Relaxed point defects in Cs2Ca2SbAs (Pmma)

Each is one defect in a periodic cell, named by the atoms that it adds and removes. Nearby atoms may have rearranged, and its site needn't be the most stable one. Unless it was free, the lattice is the bulk crystal's, which may come from another functional.

Ca in place of one Sb atom (As8Ca17Cs16Sb7, charge -1, atomic moments summing to 0.3 μB), loosely relaxed in r2SCAN+rVV10:
48
Lattice="7.491 -7.4778 -8.4694 7.491 7.4778 -8.4694 7.491 -7.4778 8.4694" pbc="T T T"
Cs 12.861 0.004 -13.844
Cs 13.222 -3.648 -11.801
Sb 13.08 0.001 -10.086
As 9.343 -3.681 -10.016
As 9.347 3.685 -10.015
As 16.837 -3.743 -9.846
Ca 11.178 -5.501 -8.524
Ca 14.956 -5.532 -8.495
Ca 18.719 -5.534 -8.504
Ca 11.209 -1.956 -8.506
Ca 11.21 1.956 -8.505
Ca 14.959 -1.952 -8.447
As 13.098 -3.733 -7.087
Sb 16.837 -7.477 -6.874
Sb 9.355 0.001 -6.861
Ca 9.339 -7.481 -6.089
Cs 5.608 0.005 -5.487
Cs 13.09 -0.001 -5.492
Cs 13.332 -7.477 -5.376
Cs 16.862 -3.734 -5.26
Cs 9.406 -3.441 -5.095
Cs 9.427 3.449 -5.097
Cs 13.076 -11.134 -3.314
Cs 5.716 -3.828 -3.332
Cs 13.053 -3.825 -3.315
Cs 16.836 -7.479 -3.03
Cs 9.344 0.002 -2.999
Cs 9.35 -7.475 -2.687
Sb 5.616 0 -1.696
Sb 13.084 0.002 -1.702
Sb 13.121 -7.477 -1.609
As 9.346 -3.731 -1.373
Ca 3.686 -1.971 -0.051
Ca 15.007 -12.98 -0.041
Ca 11.231 -9.428 0.014
Ca 14.984 -9.433 -0.014
Ca 7.467 -5.523 0.023
Ca 11.23 -5.525 0.014
Ca 14.986 -5.519 -0.018
Ca 15.006 -1.973 -0.044
Ca 7.465 -1.943 -0.024
Ca 11.232 -1.941 -0.034
As 13.08 -11.213 1.379
As 5.605 -3.741 1.384
As 13.082 -3.743 1.377
Sb 9.351 -7.477 1.64
Cs 9.387 -3.739 3.212
Cs 9.348 -7.476 5.412

Ca in place of one Sb atom (As8Ca17Cs16Sb7, charge -3, atomic moments summing to 0.9 μB), relaxed in r2SCAN+rVV10:
48
Lattice="7.491 -7.4778 -8.4694 7.491 7.4778 -8.4694 7.491 -7.4778 8.4694" pbc="T T T"
Cs 12.935 0.015 -13.805
Cs 13.231 -3.625 -11.842
Sb 13.076 0.007 -10.058
As 9.362 3.707 -10.051
As 9.365 -3.718 -9.998
As 16.865 -3.75 -9.843
Ca 7.504 -5.574 -8.475
Ca 11.213 -5.551 -8.48
Ca 14.984 -5.533 -8.504
Ca 18.752 -5.539 -8.501
Ca 11.222 -1.966 -8.498
Ca 14.983 -1.943 -8.488
Ca 11.215 1.995 -8.506
Ca 7.515 5.545 -8.473
As 13.142 -3.715 -7.112
Sb 16.86 -7.478 -6.872
Sb 9.355 0.009 -6.887
Ca 9.3 -7.595 -6.112
Cs 5.634 -0.003 -5.518
Cs 13.088 -0.003 -5.536
Cs 13.271 -7.442 -5.361
Cs 16.849 -3.745 -5.28
Cs 9.35 -3.538 -5.054
Cs 9.438 3.464 -5.044
Cs 5.663 -3.825 -3.352
Cs 13.056 -3.808 -3.351
Cs 13.047 -11.127 -3.342
Cs 16.86 -7.46 -3.058
Cs 9.364 -0.036 -3.053
Cs 9.389 -7.442 -2.684
Sb 13.07 0.008 -1.775
Sb 5.649 0.018 -1.737
Sb 13.149 -7.473 -1.598
As 9.356 -3.701 -1.367
Ca 14.999 -9.455 -0.037
Ca 11.245 -9.423 -0.016
Ca 7.48 -5.517 -0.019
Ca 11.235 -5.524 -0.032
Ca 14.996 -5.474 -0.035
Ca 3.684 -1.933 0.019
Ca 7.455 -1.929 -0.026
Ca 11.269 -1.93 -0.037
As 13.086 -11.186 1.367
As 5.648 -3.758 1.379
As 13.057 -3.768 1.374
Sb 9.367 -7.467 1.608
Cs 9.377 -3.72 3.189
Cs 9.37 -7.497 5.404

Ca in place of one Sb atom (As8Ca17Cs16Sb7, charge -2, atomic moments summing to 0.2 μB), relaxed in r2SCAN+rVV10:
48
Lattice="7.491 -7.4778 -8.4694 7.491 7.4778 -8.4694 7.491 -7.4778 8.4694" pbc="T T T"
Cs 12.885 0.002 -13.846
Cs 13.228 -3.652 -11.795
Sb 13.078 0.001 -10.069
As 9.337 -3.718 -9.995
As 9.339 3.719 -9.996
As 16.835 -3.749 -9.83
Ca 7.49 -5.573 -8.462
Ca 11.229 -5.539 -8.533
Ca 14.944 -5.537 -8.49
Ca 18.726 -5.538 -8.503
Ca 11.212 -1.98 -8.511
Ca 14.964 -1.948 -8.455
Ca 11.212 1.981 -8.51
Ca 7.491 5.573 -8.463
As 13.122 -3.714 -7.088
Sb 16.823 -7.476 -6.859
Sb 9.359 0.001 -6.886
Ca 9.44 -7.478 -6.07
Cs 5.618 0.005 -5.516
Cs 13.084 0.001 -5.523
Cs 13.154 -7.473 -5.435
Cs 16.853 -3.748 -5.266
Cs 9.403 -3.452 -5.058
Cs 9.429 3.453 -5.054
Cs 13.072 -11.101 -3.337
Cs 13.049 -3.853 -3.34
Cs 5.717 -3.821 -3.322
Cs 16.813 -7.477 -3.036
Cs 9.351 -0.001 -3.033
Cs 9.359 -7.475 -2.605
Sb 5.666 0.001 -1.772
Sb 13.05 0.001 -1.753
Sb 13.145 -7.477 -1.593
As 9.343 -3.725 -1.362
Ca 3.738 -1.936 -0.063
Ca 14.982 -9.465 -0.009
Ca 11.238 -9.434 -0.001
Ca 7.472 -5.526 0.015
Ca 11.238 -5.52 -0.003
Ca 14.983 -5.488 -0.009
Ca 7.452 -1.938 -0.018
Ca 11.233 -1.936 -0.033
As 13.059 -11.208 1.397
As 5.629 -3.761 1.384
As 13.057 -3.745 1.395
Sb 9.36 -7.476 1.627
Cs 9.376 -3.726 3.204
Cs 9.343 -7.479 5.402

Ca in place of one Cs atom (As8Ca17Cs15Sb8, charge +1), relaxed in r2SCAN+rVV10:
48
Lattice="7.491 -7.4778 -8.4694 7.491 7.4778 -8.4694 7.491 -7.4778 8.4694" pbc="T T T"
Cs 13.107 -0.027 -13.941
Cs 13.199 -3.753 -11.749
Sb 13.329 0.029 -10.179
As 9.375 -3.757 -9.899
As 16.856 -3.741 -9.939
As 9.367 3.777 -9.906
Ca 11.274 -1.941 -8.558
Ca 14.98 -5.563 -8.484
Ca 18.735 -5.559 -8.489
Ca 7.507 -5.543 -8.45
Ca 15.003 -2.006 -8.472
Ca 11.248 1.968 -8.528
Ca 11.224 -5.555 -8.444
Ca 7.517 5.557 -8.432
As 13.102 -3.747 -7.086
Sb 9.358 -0.001 -6.955
Sb 16.859 -7.556 -6.909
Sb 9.356 -7.44 -6.57
Cs 13.124 -7.513 -5.48
Cs 5.666 -0.057 -5.457
Cs 13.067 -0.057 -5.464
Cs 9.381 -3.674 -5.302
Cs 16.856 -3.769 -5.228
Cs 9.35 3.831 -5.208
Cs 13.015 -11.232 -3.287
Cs 5.671 -3.773 -3.314
Cs 13.072 -3.772 -3.308
Cs 16.856 -7.454 -3.07
Cs 9.363 0.086 -3.121
Ca 9.368 -7.048 -2.484
Sb 12.898 -7.448 -1.697
Sb 5.613 -0.024 -1.657
Sb 13.123 -0.025 -1.652
As 9.364 -4.014 -1.522
Ca 14.952 -9.431 -0.09
Ca 14.972 -5.501 -0.059
Ca 7.489 -2.012 -0.072
Ca 11.242 -2.01 -0.075
Ca 11.221 -9.487 -0.004
Ca 3.722 -1.912 0.044
Ca 7.46 -5.531 0.159
Ca 11.271 -5.526 0.159
As 13.121 -11.223 1.388
As 5.589 -3.717 1.426
As 13.136 -3.713 1.436
Sb 9.37 -7.527 1.593
Cs 9.376 -3.719 3.31
Cs 9.366 -7.494 5.39

One Cs vacancy (As20Ca40Cs39Sb20, charge -1), relaxed in r2SCAN+rVV10:
119
Lattice="0 -14.9557 8.4694 14.982 0 -8.4694 7.491 0 16.9388" pbc="T T T"
Cs 13.132 -3.726 -3.269
Sb 13.129 -7.49 -1.629
As 16.857 -3.725 -1.452
As 9.366 -3.736 -1.439
Ca 11.212 -9.418 -0.029
Ca 7.489 -5.529 -0.006
Ca 11.247 -5.527 -0.007
Ca 14.981 -5.513 -0.014
Ca 3.743 -1.964 -0.019
Ca 7.491 -1.94 -0.006
Ca 11.244 -1.933 -0.018
Ca 14.999 -1.931 -0.02
Ca 15.003 -12.989 0.11
Ca 15.004 -9.446 0.109
As 13.021 -11.216 1.38
As 5.622 -3.744 1.426
As 13.108 -3.719 1.419
Sb 9.358 -7.466 1.645
Sb 16.857 -7.409 1.636
Sb 1.871 -0.073 1.635
Sb 16.857 -0.02 1.688
Cs 13.108 -14.949 3.008
Cs 5.613 -7.484 3.029
Cs 13.108 -7.484 3.005
Cs 13.092 -0.011 3.025
Cs 9.469 -11.216 3.28
Cs 16.855 -3.773 3.267
Cs 1.87 -3.721 3.269
Cs 9.366 -3.733 3.25
Cs 13.619 -11.215 5.038
Cs 5.589 -11.214 5.248
Cs 5.599 -3.726 5.205
Cs 13.132 -3.746 5.202
Cs 9.377 -14.929 5.438
Cs 16.86 -14.678 5.364
Cs 16.858 -7.764 5.361
Cs 9.376 -7.499 5.434
Cs 1.875 -7.517 5.457
Cs 16.852 -0.017 5.451
Sb 5.601 -14.946 6.836
Sb 13.13 -14.938 6.805
Sb 5.605 -7.484 6.834
Sb 13.133 -7.488 6.807
Sb 13.101 -0.006 6.827
As 9.371 -11.215 7.011
As 9.366 -3.735 7.028
As 16.854 -3.725 7.037
As 1.87 -11.218 7.058
As 16.864 -11.215 7.2
Ca 7.512 -13.011 8.441
Ca 11.249 -12.988 8.437
Ca 7.513 -9.417 8.441
Ca 11.248 -9.44 8.435
Ca 14.997 -5.536 8.448
Ca 18.712 -5.542 8.442
Ca 14.974 -13.011 8.538
Ca 18.748 -13.011 8.547
Ca 14.974 -9.419 8.537
Ca 18.746 -9.42 8.548
Ca 3.752 -5.512 8.455
Ca 7.491 -5.528 8.46
Ca 11.245 -5.537 8.452
Ca 3.731 -1.932 8.453
Ca 7.489 -1.936 8.458
Ca 11.229 -1.95 8.473
Ca 14.975 -1.95 8.474
Ca 18.734 -1.947 8.473
Ca 3.724 -12.987 8.577
Ca 3.726 -9.445 8.572
As 5.7 -11.215 9.856
As 13.087 -11.213 9.939
As 20.588 -3.761 9.891
As 5.624 -3.721 9.89
As 13.109 -3.748 9.894
Sb 9.377 -14.953 10.107
Sb 9.377 -7.472 10.103
Sb 16.847 -0.006 10.119
Sb 16.855 -7.451 10.151
Cs 5.62 -14.95 11.476
Cs 5.622 -7.481 11.473
Cs 13.092 -7.469 11.497
Cs 20.619 -7.472 11.506
Cs 5.635 -0.005 11.508
Cs 9.256 -11.216 11.731
Cs 16.867 -11.217 11.749
Cs 9.356 -3.733 11.719
Cs 16.863 -3.736 11.718
Cs 5.105 -11.217 13.509
Cs 13.083 -11.219 13.688
Cs 20.658 -11.218 13.732
Cs 5.597 -3.749 13.673
Cs 13.108 -3.741 13.68
Cs 9.357 -14.929 13.9
Cs 9.354 -7.507 13.901
Cs 16.852 -7.475 13.925
Sb 5.609 -14.936 15.282
Sb 20.618 -14.946 15.313
Sb 5.6 -7.498 15.277
Sb 13.102 -7.48 15.293
As 9.389 -11.22 15.517
As 16.819 -11.217 15.493
As 9.358 -3.77 15.489
Ca 7.487 -12.993 16.914
Ca 14.972 -13.008 16.95
Ca 18.704 -13.015 16.909
Ca 7.484 -9.442 16.909
Ca 7.484 -5.552 16.935
Ca 11.227 -5.542 16.946
Ca 7.485 -1.971 16.926
Ca 11.237 -13.012 16.952
Ca 11.234 -9.426 16.954
Ca 14.971 -9.428 16.953
As 5.654 -11.215 18.421
As 13.103 -11.219 18.386
Sb 9.355 -14.952 18.593
Sb 9.351 -7.488 18.596
Cs 13.104 -14.942 19.969
Cs 9.35 -11.216 20.181
Cs 9.361 -14.906 22.402
